Relaxed structures from a DFT study of LiTaO3 (R3c); LiNbO3-type structure, in uniaxial strain normal to (0001)

They can include metastable forms, forms that only their symmetry keeps from distorting, and reference structures, such as a clean host or a free molecule. Many lattices were held, and may come from another functional.

The crystal (LiTaO3), relaxed in r2SCAN with its uniaxial tensile strain held at 1.2% and no other strain:
{"group": "R3c", "cell": {"a": 5.136, "c": 13.963}, "sites": [["Li", "6a", 0, 0, 0.2201], ["O", "18b", 0.01, 0.3816, 0.2683], ["Ta", "6a", 0, 0, 0.0041]]}

The crystal (LiTaO3), relaxed in r2SCAN with its uniaxial tensile strain held at 3% and no other strain:
{"group": "R3c", "cell": {"a": 5.136, "c": 14.212}, "sites": [["Li", "6a", 0, 0, 0.219], ["O", "18b", 0.0094, 0.3837, 0.2687], ["Ta", "6a", 0, 0, 0.004]]}

The crystal (LiTaO3), relaxed in r2SCAN with its uniaxial tensile strain held at 6% and no other strain:
{"group": "R3c", "cell": {"a": 5.136, "c": 14.625}, "sites": [["Li", "6a", 0, 0, 0.2172], ["O", "18b", 0.0084, 0.3867, 0.2695], ["Ta", "6a", 0, 0, 0.0032]]}

The crystal (LiTaO3), relaxed in r2SCAN with its uniaxial tensile strain held at 9% and no other strain:
{"group": "R3c", "cell": {"a": 5.136, "c": 15.039}, "sites": [["Li", "6a", 0, 0, 0.2149], ["O", "18b", 0.0076, 0.3891, 0.2706], ["Ta", "6a", 0, 0, 0.0023]]}

The crystal (LiTaO3), relaxed in r2SCAN with its uniaxial tensile strain held at 12% and no other strain:
{"group": "R3c", "cell": {"a": 5.136, "c": 15.453}, "sites": [["Li", "6a", 0, 0, 0.2129], ["O", "18b", 0.0069, 0.391, 0.2716], ["Ta", "6a", 0, 0, 0.0012]]}

The crystal (LiTaO3), relaxed in r2SCAN with its uniaxial tensile strain held at 15% and no other strain:
{"group": "R3c", "cell": {"a": 5.136, "c": 15.867}, "sites": [["Li", "6a", 0, 0, 0.2117], ["O", "18b", 0.0062, 0.3921, 0.2726], ["Ta", "6a", 0, 0, 0.4996]]}

The crystal (LiTaO3), relaxed in r2SCAN with its uniaxial tensile strain held at 21% and no other strain:
{"group": "R3c", "cell": {"a": 5.136, "c": 16.695}, "sites": [["Li", "6a", 0, 0, 0.2352], ["O", "18b", 0.0458, 0.3347, 0.601], ["Ta", "6a", 0, 0, 0.4907]]}

The crystal (LiTaO3), relaxed in r2SCAN with its uniaxial tensile strain held at 19.5% and no other strain:
{"group": "R3c", "cell": {"a": 5.136, "c": 16.488}, "sites": [["Li", "6a", 0, 0, 0.2286], ["O", "18b", 0.0008, 0.3813, 0.2691], ["Ta", "6a", 0, 0, 0.493]]}

The crystal (LiTaO3), relaxed in r2SCAN with its uniaxial tensile strain held at 18.75% and no other strain:
{"group": "R3c", "cell": {"a": 5.136, "c": 16.385}, "sites": [["Li", "6a", 0, 0, 0.2109], ["O", "18b", 0.0047, 0.3898, 0.2735], ["Ta", "6a", 0, 0, 0.4976]]}

The crystal (LiTaO3), relaxed in r2SCAN with its uniaxial tensile strain held at 19.13% and no other strain:
{"group": "R3c", "cell": {"a": 5.136, "c": 16.437}, "sites": [["Li", "6a", 0, 0, 0.2284], ["O", "18b", 0.0011, 0.3821, 0.2691], ["Ta", "6a", 0, 0, 0.4933]]}

The crystal (LiTaO3), relaxed in r2SCAN with its uniaxial tensile strain held at 18.75% and no other strain:
{"group": "R3c", "cell": {"a": 5.136, "c": 16.385}, "sites": [["Li", "6a", 0, 0, 0.2272], ["O", "18b", 0.0012, 0.3819, 0.2694], ["Ta", "6a", 0, 0, 0.4938]]}

The crystal (LiTaO3), relaxed in r2SCAN with its uniaxial tensile strain held at 18.37% and no other strain:
{"group": "R3c", "cell": {"a": 5.136, "c": 16.332}, "sites": [["Li", "6a", 0, 0, 0.211], ["O", "18b", 0.0048, 0.3901, 0.2734], ["Ta", "6a", 0, 0, 0.4978]]}

The crystal (LiTaO3), relaxed in r2SCAN with its uniaxial tensile strain held at 18.37% and no other strain:
{"group": "R3c", "cell": {"a": 5.136, "c": 16.332}, "sites": [["Li", "6a", 0, 0, 0.2262], ["O", "18b", 0.0014, 0.3821, 0.2695], ["Ta", "6a", 0, 0, 0.4942]]}

The crystal (LiTaO3), relaxed in r2SCAN with its uniaxial tensile strain held at 18% and no other strain:
{"group": "R3c", "cell": {"a": 5.136, "c": 16.281}, "sites": [["Li", "6a", 0, 0, 0.2142], ["O", "18b", 0.004, 0.3878, 0.2725], ["Ta", "6a", 0, 0, 0.4972]]}

The crystal (LiTaO3), relaxed in r2SCAN with its uniaxial tensile strain held at 16.79% and no other strain:
{"group": "R3c", "cell": {"a": 5.136, "c": 16.114}, "sites": [["Li", "6a", 0, 0, 0.2129], ["O", "18b", 0.005, 0.3899, 0.2726], ["Ta", "6a", 0, 0, 0.4983]]}

The crystal (LiTaO3), relaxed in r2SCAN with its uniaxial tensile strain held at 17.5% and no other strain:
{"group": "R3c", "cell": {"a": 5.136, "c": 16.212}, "sites": [["Li", "6a", 0, 0, 0.2137], ["O", "18b", 0.0045, 0.3888, 0.2726], ["Ta", "6a", 0, 0, 0.4976]]}

The crystal (LiTaO3), relaxed in PBEsol with its uniaxial tensile strain held at 1.2% and no other strain:
{"group": "R3c", "cell": {"a": 5.143, "c": 13.942}, "sites": [["Li", "6a", 0, 0, 0.2795], ["O", "18b", 0.0498, 0.3435, 0.0653], ["Ta", "6a", 0, 0, 0.4955]]}

The crystal (LiTaO3), relaxed in PBEsol with its uniaxial tensile strain held at 3% and no other strain:
{"group": "R3c", "cell": {"a": 5.143, "c": 14.19}, "sites": [["Li", "6a", 0, 0, 0.2807], ["O", "18b", 0.0521, 0.3429, 0.0649], ["Ta", "6a", 0, 0, 0.4956]]}

The crystal (LiTaO3), relaxed in PBEsol with its uniaxial tensile strain held at 6% and no other strain:
{"group": "R3c", "cell": {"a": 5.143, "c": 14.603}, "sites": [["Li", "6a", 0, 0, 0.283], ["O", "18b", 0.0557, 0.3421, 0.0639], ["Ta", "6a", 0, 0, 0.4962]]}

The crystal (LiTaO3), relaxed in PBEsol with its uniaxial tensile strain held at 9% and no other strain:
{"group": "R3c", "cell": {"a": 5.143, "c": 15.016}, "sites": [["Li", "6a", 0, 0, 0.2853], ["O", "18b", 0.0586, 0.3415, 0.0629], ["Ta", "6a", 0, 0, 0.4971]]}

The crystal (LiTaO3), relaxed in PBEsol with its uniaxial tensile strain held at 12% and no other strain:
{"group": "R3c", "cell": {"a": 5.143, "c": 15.43}, "sites": [["Li", "6a", 0, 0, 0.2878], ["O", "18b", 0.0605, 0.3408, 0.0617], ["Ta", "6a", 0, 0, 0.4982]]}

The crystal (LiTaO3), relaxed in PBEsol with its uniaxial tensile strain held at 15% and no other strain:
{"group": "R3c", "cell": {"a": 5.143, "c": 15.843}, "sites": [["Li", "6a", 0, 0, 0.2905], ["O", "18b", 0.0618, 0.3402, 0.0603], ["Ta", "6a", 0, 0, 0.4995]]}

The crystal (LiTaO3), relaxed in PBEsol with its uniaxial tensile strain held at 18% and no other strain:
{"group": "R3c", "cell": {"a": 5.143, "c": 16.256}, "sites": [["Li", "6a", 0, 0, 0.2932], ["O", "18b", 0.062, 0.3395, 0.0591], ["Ta", "6a", 0, 0, 0.0004]]}

The crystal (LiTaO3), relaxed in PBEsol with its uniaxial tensile strain held at 19.5% and no other strain:
{"group": "R3c", "cell": {"a": 5.143, "c": 16.463}, "sites": [["Li", "6a", 0, 0, 0.2989], ["O", "18b", 0.066, 0.3399, 0.0575], ["Ta", "6a", 0, 0, 0.4997]]}

The crystal (LiTaO3), relaxed in PBEsol with its uniaxial tensile strain held at 27% and no other strain:
{"group": "R3c", "cell": {"a": 5.143, "c": 17.496}, "sites": [["Li", "6a", 0, 0, 0.3134], ["O", "18b", 0.072, 0.3393, 0.0527], ["Ta", "6a", 0, 0, 0.4995]]}

The crystal (LiTaO3), relaxed in PBEsol with its uniaxial tensile strain held at 30% and no other strain:
{"group": "R3c", "cell": {"a": 5.143, "c": 17.909}, "sites": [["Li", "6a", 0, 0, 0.317], ["O", "18b", 0.0708, 0.3382, 0.0514], ["Ta", "6a", 0, 0, 0.4999]]}

The crystal (LiTaO3), relaxed in PBEsol with its uniaxial tensile strain held at 24% and no other strain:
{"group": "R3c", "cell": {"a": 5.143, "c": 17.083}, "sites": [["Li", "6a", 0, 0, 0.3094], ["O", "18b", 0.0707, 0.3397, 0.0542], ["Ta", "6a", 0, 0, 0.4992]]}

The crystal (LiTaO3), relaxed in PBEsol with its uniaxial tensile strain held at 21% and no other strain:
{"group": "R3c", "cell": {"a": 5.143, "c": 16.67}, "sites": [["Li", "6a", 0, 0, 0.3034], ["O", "18b", 0.0681, 0.3401, 0.0561], ["Ta", "6a", 0, 0, 0.4993]]}

The crystal (LiTaO3), relaxed in RPBE with its uniaxial tensile strain held at 1.2% and no other strain:
{"group": "R3c", "cell": {"a": 5.247, "c": 14.212}, "sites": [["Li", "6a", 0, 0, 0.2803], ["O", "18b", 0.0545, 0.3413, 0.0645], ["Ta", "6a", 0, 0, 0.4971]]}

The crystal (LiTaO3), relaxed in RPBE with its uniaxial tensile strain held at 3% and no other strain:
{"group": "R3c", "cell": {"a": 5.247, "c": 14.465}, "sites": [["Li", "6a", 0, 0, 0.282], ["O", "18b", 0.0563, 0.3408, 0.0639], ["Ta", "6a", 0, 0, 0.4974]]}

The crystal (LiTaO3), relaxed in RPBE with its uniaxial tensile strain held at 6% and no other strain:
{"group": "R3c", "cell": {"a": 5.247, "c": 14.886}, "sites": [["Li", "6a", 0, 0, 0.285], ["O", "18b", 0.059, 0.34, 0.0626], ["Ta", "6a", 0, 0, 0.4982]]}

The crystal (LiTaO3), relaxed in RPBE with its uniaxial tensile strain held at 9% and no other strain:
{"group": "R3c", "cell": {"a": 5.247, "c": 15.307}, "sites": [["Li", "6a", 0, 0, 0.2881], ["O", "18b", 0.0607, 0.3392, 0.0613], ["Ta", "6a", 0, 0, 0.4991]]}

The crystal (LiTaO3), relaxed in RPBE with its uniaxial tensile strain held at 12% and no other strain:
{"group": "R3c", "cell": {"a": 5.247, "c": 15.729}, "sites": [["Li", "6a", 0, 0, 0.2915], ["O", "18b", 0.0619, 0.3385, 0.0598], ["Ta", "6a", 0, 0, 0.0001]]}

The crystal (LiTaO3), relaxed in RPBE with its uniaxial tensile strain held at 15% and no other strain:
{"group": "R3c", "cell": {"a": 5.247, "c": 16.15}, "sites": [["Li", "6a", 0, 0, 0.2975], ["O", "18b", 0.065, 0.3385, 0.0578], ["Ta", "6a", 0, 0, 0.0001]]}

The crystal (LiTaO3), relaxed in RPBE with its uniaxial tensile strain held at 18% and no other strain:
{"group": "R3c", "cell": {"a": 5.247, "c": 16.571}, "sites": [["Li", "6a", 0, 0, 0.3047], ["O", "18b", 0.0689, 0.3384, 0.0555], ["Ta", "6a", 0, 0, 0.4997]]}

The crystal (LiTaO3), relaxed in RPBE with its uniaxial tensile strain held at 24% and no other strain:
{"group": "R3c", "cell": {"a": 5.247, "c": 17.414}, "sites": [["Li", "6a", 0, 0, 0.3135], ["O", "18b", 0.071, 0.3371, 0.0524], ["Ta", "6a", 0, 0, 0.0002]]}

The crystal (LiTaO3), relaxed in RPBE with its uniaxial tensile strain held at 27% and no other strain:
{"group": "R3c", "cell": {"a": 5.247, "c": 17.835}, "sites": [["Li", "6a", 0, 0, 0.317], ["O", "18b", 0.0697, 0.3361, 0.0511], ["Ta", "6a", 0, 0, 0.0006]]}

The crystal (LiTaO3), relaxed in RPBE with its uniaxial tensile strain held at 21% and no other strain:
{"group": "R3c", "cell": {"a": 5.247, "c": 16.993}, "sites": [["Li", "6a", 0, 0, 0.309], ["O", "18b", 0.0701, 0.3378, 0.054], ["Ta", "6a", 0, 0, 0]]}
